Relaxed structures from a DFT study of these cases:
- a 2-atom Rh cluster on monolayer WS2
- a single Rh adatom on monolayer WS2
- a 3-atom Rh cluster on monolayer WS2
- a 4-atom Rh cluster on monolayer WS2
- a 5-atom Rh cluster on monolayer WS2
- a 6-atom Rh cluster on monolayer WS2

They can include metastable forms and reference structures, such as a clean host or a free molecule. Learned potentials proposed many of the starting structures, and made any amorphous part.

A slab (Rh6S32W16, net moment 4 μB), relaxed in r2SCAN+rVV10:
54
Lattice="12.6804 0 0 6.3402 10.9816 0 0 0 21.6" pbc="T T F"
S 1.586 0.915 1.999
S 4.766 0.902 2.017
S 7.907 0.912 1.995
S 11.11 0.929 1.98
S 3.176 3.639 1.981
S 6.332 3.657 1.967
S 9.518 3.656 1.966
S 12.685 3.677 2.017
S 4.763 6.421 1.994
S 7.926 6.416 1.967
S 11.107 6.392 1.994
S 14.266 6.386 2.009
S 6.324 9.149 2.018
S 9.49 9.158 1.981
S 12.663 9.16 2.009
S 15.866 9.162 2.01
W 7.922 2.766 3.533
W 6.36 5.484 3.534
W 9.495 5.478 3.533
W 14.265 8.237 3.549
W 6.347 0.005 3.571
W 9.521 0.039 3.552
W 12.676 0.013 3.565
W 1.598 2.743 3.564
W 4.764 2.75 3.557
W 11.087 2.751 3.556
W 3.199 5.461 3.55
W 12.672 5.494 3.572
W 4.756 8.227 3.571
W 7.925 8.227 3.557
W 11.056 8.226 3.552
W 9.502 10.972 3.565
S 1.585 0.916 5.127
S 11.101 0.927 5.129
S 3.177 3.649 5.127
S 6.353 3.661 5.109
S 9.504 3.671 5.109
S 7.921 6.395 5.109
S 14.399 6.441 5.14
S 12.645 9.019 5.14
S 9.498 9.15 5.129
S 15.753 9.248 5.141
S 4.719 0.931 5.163
S 7.995 0.994 5.155
S 12.684 3.621 5.162
S 4.787 6.305 5.154
S 10.992 6.428 5.155
S 6.372 9.175 5.161
Rh 12.742 5.66 6.354
Rh 17.259 8.206 6.353
Rh 12.795 10.844 6.352
Rh 15.022 7.01 7.209
Rh 12.829 8.194 7.209
Rh 14.95 9.504 7.209

A slab (Rh6S32W16, net moment 4 μB), relaxed in r2SCAN+rVV10:
54
Lattice="12.6804 0 0 6.3402 10.9816 0 0 0 21.6" pbc="T T F"
S 1.585 0.912 1.974
S 4.751 0.913 1.969
S 7.93 0.924 2.009
S 11.094 0.927 2.014
S 3.169 3.66 1.974
S 6.351 3.661 2.008
S 12.666 3.657 2.01
S 4.762 6.406 1.983
S 7.936 6.399 2.014
S 11.084 6.395 2.011
S 14.264 6.406 1.981
S 6.344 9.153 1.982
S 9.508 9.153 1.975
S 12.679 9.151 1.975
S 15.853 9.158 1.984
S 9.508 3.659 2.068
W 0.018 0.001 3.549
W 3.171 0 3.545
W 6.321 -0.001 3.54
W 1.593 2.73 3.54
W 4.745 2.73 3.539
W 3.172 5.491 3.542
W 4.757 8.238 3.547
W 14.266 8.238 3.543
W 7.935 8.251 3.549
W 11.086 8.251 3.542
W 7.887 2.723 3.589
W 11.125 2.725 3.595
W 6.331 5.501 3.57
W 9.508 5.526 3.596
W 12.694 5.499 3.565
W 15.854 10.968 3.571
S 1.595 0.913 5.115
S 4.748 0.911 5.112
S 3.17 3.655 5.101
S 9.505 3.656 5.104
S 4.736 6.417 5.115
S 14.287 6.418 5.111
S 15.851 9.129 5.116
S 6.345 9.154 5.11
S 9.513 9.162 5.115
S 12.675 9.154 5.102
S 7.906 0.812 5.169
S 11.113 0.817 5.187
S 6.241 3.696 5.166
S 12.775 3.699 5.167
S 7.849 6.469 5.187
S 11.176 6.468 5.169
Rh 7.942 2.757 6.401
Rh 11.067 2.776 6.406
Rh 9.521 5.447 6.406
Rh 9.479 2.144 8.322
Rh 8.198 4.377 8.337
Rh 10.652 4.316 8.43

A slab (Rh6S32W16, net moment 4 μB), relaxed in PBEsol:
54
Lattice="12.5852 0 0 6.2926 10.8991 0 0 0 21.4378" pbc="T T F"
S 11.032 0.924 1.948
S 3.15 3.608 1.948
S 6.282 3.627 1.935
S 9.449 3.627 1.935
S 7.865 6.37 1.935
S 9.415 9.092 1.948
S 1.573 0.908 1.97
S 4.73 0.894 1.99
S 7.846 0.905 1.961
S 12.592 3.65 1.989
S 11.025 6.342 1.961
S 14.159 6.337 1.978
S 4.727 6.377 1.962
S 6.275 9.08 1.989
S 12.567 9.093 1.977
S 15.75 9.094 1.978
W 6.3 0.005 3.547
W 9.453 0.041 3.52
W 12.581 0.013 3.541
W 1.587 2.722 3.541
W 4.728 2.728 3.532
W 7.862 2.745 3.504
W 11.005 2.731 3.532
W 3.175 5.417 3.52
W 6.312 5.442 3.505
W 9.423 5.436 3.504
W 12.577 5.453 3.547
W 4.721 8.165 3.547
W 7.864 8.165 3.532
W 10.97 8.166 3.519
W 14.159 8.175 3.52
W 9.43 10.889 3.541
S 1.573 0.908 5.108
S 4.681 0.926 5.144
S 11.016 0.919 5.106
S 7.942 0.986 5.13
S 3.154 3.625 5.106
S 6.306 3.633 5.086
S 9.432 3.644 5.086
S 12.59 3.591 5.144
S 4.749 6.253 5.13
S 7.86 6.346 5.086
S 10.906 6.385 5.13
S 14.303 6.397 5.116
S 12.546 8.938 5.116
S 6.327 9.107 5.144
S 9.428 9.08 5.106
S 15.625 9.189 5.117
Rh 12.649 5.614 6.315
Rh 17.131 8.148 6.315
Rh 12.694 10.762 6.315
Rh 14.909 6.953 7.169
Rh 12.725 8.135 7.169
Rh 14.841 9.436 7.169

A slab (Rh6S32W16, net moment 4 μB), relaxed in rev-vdW-DF2:
54
Lattice="12.6932 0 0 6.3466 10.9926 0 0 0 21.6218" pbc="T T F"
S 1.587 0.915 1.989
S 4.772 0.901 2.011
S 7.915 0.91 1.986
S 11.122 0.929 1.969
S 3.177 3.643 1.969
S 6.336 3.66 1.954
S 9.53 3.658 1.952
S 12.7 3.683 2.01
S 4.766 6.43 1.986
S 7.932 6.423 1.953
S 11.12 6.4 1.985
S 14.281 6.394 2.005
S 6.327 9.158 2.011
S 9.501 9.168 1.969
S 12.676 9.168 2.005
S 15.882 9.172 2.006
W 7.93 2.77 3.531
W 6.367 5.488 3.533
W 9.503 5.483 3.531
W 6.354 0.005 3.58
W 9.533 0.042 3.556
W 12.689 0.013 3.568
W 1.6 2.745 3.567
W 4.769 2.752 3.559
W 11.099 2.754 3.558
W 3.202 5.464 3.554
W 12.685 5.5 3.58
W 4.761 8.235 3.58
W 7.933 8.235 3.559
W 11.064 8.236 3.555
W 14.28 8.245 3.559
W 9.51 10.982 3.569
S 1.587 0.917 5.145
S 11.114 0.93 5.145
S 3.18 3.652 5.144
S 6.361 3.663 5.122
S 9.513 3.676 5.121
S 7.928 6.401 5.122
S 9.505 9.16 5.145
S 4.719 0.936 5.179
S 8.008 1.001 5.168
S 12.697 3.619 5.178
S 4.795 6.305 5.168
S 10.996 6.435 5.167
S 14.425 6.45 5.161
S 12.654 9.016 5.161
S 6.384 9.186 5.179
S 15.761 9.267 5.162
Rh 12.754 5.661 6.379
Rh 17.281 8.215 6.379
Rh 12.804 10.858 6.378
Rh 15.038 7.01 7.247
Rh 12.833 8.205 7.247
Rh 14.97 9.517 7.248

A slab (Rh6S32W16, net moment 2 μB), relaxed in PBEsol:
54
Lattice="12.5852 0 0 6.2926 10.8991 0 0 0 21.4378" pbc="T T F"
S 1.575 0.911 1.938
S 4.718 0.91 1.939
S 3.146 3.631 1.949
S 6.291 9.084 1.942
S 9.44 9.086 1.934
S 12.586 9.084 1.943
S 7.873 0.921 1.981
S 11.004 0.921 1.98
S 6.308 3.629 1.984
S 9.438 3.636 2.038
S 12.57 3.629 1.985
S 7.871 6.348 1.977
S 11.007 6.349 1.979
S 4.724 6.353 1.954
S 14.153 6.353 1.955
S 15.731 9.088 1.953
W 0.019 0.002 3.512
W 3.146 0 3.512
W 6.274 0.002 3.514
W 1.581 2.708 3.518
W 4.712 2.708 3.518
W 3.146 5.447 3.52
W 6.282 5.456 3.546
W 12.596 5.455 3.547
W 4.721 8.175 3.517
W 7.876 8.192 3.509
W 11.002 8.192 3.511
W 14.156 8.175 3.518
W 15.732 10.888 3.545
W 7.834 2.701 3.569
W 11.044 2.7 3.568
W 9.438 5.499 3.563
S 1.583 0.9 5.089
S 4.709 0.901 5.09
S 3.147 3.626 5.084
S 9.439 3.643 5.056
S 4.699 6.37 5.093
S 14.18 6.37 5.094
S 6.301 9.087 5.078
S 9.438 9.094 5.086
S 12.578 9.087 5.08
S 15.732 9.057 5.092
S 7.846 0.792 5.164
S 11.033 0.791 5.163
S 6.201 3.664 5.156
S 12.677 3.664 5.158
S 7.783 6.434 5.152
S 11.095 6.434 5.155
Rh 7.918 2.724 6.373
Rh 10.963 2.719 6.369
Rh 9.438 5.434 6.361
Rh 9.436 2.108 8.324
Rh 8.249 4.301 8.322
Rh 10.621 4.297 8.318

A slab (Rh6S32W16, net moment 2 μB), relaxed in rev-vdW-DF2:
54
Lattice="12.6932 0 0 6.3466 10.9926 0 0 0 21.6218" pbc="T T F"
S 1.591 0.916 1.963
S 4.756 0.915 1.963
S 7.939 0.928 2.003
S 11.101 0.928 2.001
S 3.172 3.661 1.97
S 6.361 3.659 2.005
S 12.679 3.659 2.007
S 4.765 6.409 1.975
S 7.939 6.405 1.998
S 11.101 6.405 2.001
S 14.275 6.408 1.975
S 6.345 9.163 1.965
S 9.521 9.168 1.959
S 12.693 9.162 1.965
S 15.867 9.166 1.974
S 9.52 3.667 2.06
W 0.019 0.001 3.544
W 3.174 0.001 3.55
W 6.327 0.001 3.545
W 1.595 2.732 3.55
W 4.752 2.731 3.548
W 3.173 5.494 3.548
W 4.761 8.245 3.548
W 14.278 8.245 3.547
W 7.942 8.262 3.541
W 11.098 8.262 3.543
W 7.902 2.725 3.6
W 11.138 2.723 3.6
W 6.336 5.503 3.574
W 9.518 5.546 3.594
W 12.705 5.502 3.575
W 15.867 10.981 3.574
S 1.594 0.91 5.131
S 4.753 0.911 5.131
S 3.174 3.659 5.123
S 9.519 3.674 5.098
S 4.739 6.423 5.131
S 14.301 6.424 5.132
S 15.866 9.136 5.13
S 6.354 9.164 5.118
S 9.519 9.169 5.128
S 12.687 9.164 5.119
S 7.915 0.802 5.201
S 11.126 0.8 5.199
S 6.258 3.695 5.191
S 12.783 3.696 5.194
S 7.852 6.487 5.187
S 11.189 6.486 5.191
Rh 11.053 2.742 6.434
Rh 7.99 2.75 6.441
Rh 9.517 5.477 6.426
Rh 9.515 2.119 8.408
Rh 8.317 4.338 8.406
Rh 10.709 4.332 8.399
